Relaxed point defects in Al2Cr3O12 (R-3)

Each is one defect in a periodic cell, named by the atoms that it adds and removes. Nearby atoms may have rearranged, and its site needn't be the most stable one. Unless it was free, the lattice is the bulk crystal's, which may come from another functional.

One interstitial Cu atom (Al8Cr12CuO48, net moment 1 μB), relaxed in r2SCAN with the lattice free:
69
Lattice="8.5646 0.008 -0.0193 4.2752 -7.4172 -0.0807 -17.0878 9.7393 -14.7824" pbc="T T T"
O -8.106 6.324 -14.285
Al -12.821 7.259 -14.318
O -7.312 3.802 -14.224
O -9.899 4.383 -14.149
O -8.213 1.401 -13.406
O -11.614 6.272 -13.263
O -5.69 6.834 -13.208
Cr -7.318 2.711 -13.002
Cr -10.942 4.806 -12.962
Cr -7.314 6.922 -12.987
O -3.495 1.058 -12.893
O -3.537 3.671 -12.902
O -5.776 2.269 -12.72
Al -4.196 2.353 -11.739
O -7.93 3.409 -11.655
O -7.731 6.086 -11.643
O -10.136 4.863 -11.537
O -2.56 2.247 -10.813
O -4.933 1.065 -10.558
O -4.769 3.724 -10.618
Al -8.542 4.81 -10.539
O -7.07 4.698 -9.431
O -9.326 6.068 -9.385
Cr -5.449 0.223 -9.264
Cr -1.896 2.32 -9.323
O -0.634 3.441 -9.341
Cr -5.341 4.467 -9.274
O -7.087 0.398 -9.116
O -1.232 0.861 -8.955
O -0.283 -1.6 -8.847
Cu -7.558 3.143 -8.315
O -3.007 2.801 -8.218
O -5.605 3.297 -7.977
Al 0.067 -0.018 -7.938
O -4.707 0.784 -7.919
O 0.529 1.702 -7.114
Al -4.343 2.403 -6.932
O 1.257 -0.917 -6.79
O -1.283 -0.354 -6.652
O 0.35 -3.381 -6.119
O -3.089 1.472 -5.883
O 2.873 1.935 -5.73
Cr 1.227 -2.088 -5.632
Cr 1.243 2.101 -5.607
O -3.552 -1.165 -5.495
Cr -2.417 0.014 -5.534
O 5.09 -3.756 -5.427
O 2.769 -2.537 -5.353
O 0.66 1.178 -4.391
Al 4.335 -2.456 -4.332
O 0.584 -1.453 -4.267
O -1.688 0.069 -4.074
O 5.921 -2.54 -3.311
O 3.545 -3.734 -3.182
O 3.7 -1.071 -3.239
Al -0.039 -0.045 -3.162
O 1.547 0.048 -2.175
O -0.668 -1.35 -1.981
O -0.719 1.266 -2.007
Cr 3.108 -4.601 -1.873
Cr 6.733 -2.482 -1.897
Cr 3.087 -0.392 -1.884
O 1.481 -4.509 -1.661
O 7.404 -3.949 -1.598
O 3.978 0.919 -1.47
O 5.694 -2.056 -0.706
O 3.096 -1.496 -0.673
Al 8.608 -4.944 -0.56
O 3.898 -4.029 -0.558
